Relaxed crystal structures

NiRh2Te2 (Ibam), relaxed in r2SCAN:
{"group": "Ibam", "cell": {"a": 6.337, "b": 10.803, "c": 5.075}, "sites": [["Ni", "4a", 0, 0, 0.25], ["Rh", "8j", 0.1345, 0.3916, 0], ["Te", "8j", 0.2346, 0.1464, 0]]}

Sr2Rh2Zn (Immm), relaxed in r2SCAN:
{"group": "Immm", "cell": {"a": 4.175, "b": 5.819, "c": 9.228}, "sites": [["Sr", "4i", 0, 0, 0.3007], ["Rh", "4g", 0, 0.2558, 0], ["Zn", "2b", 0, 0.5, 0.5]]}

RbRh2As2 (I4/mmm), relaxed in r2SCAN:
{"group": "I4/mmm", "cell": {"a": 4.007, "c": 14.089}, "sites": [["Rb", "2a", 0, 0, 0], ["Rh", "4d", 0, 0.5, 0.25], ["As", "4e", 0, 0, 0.347]]}
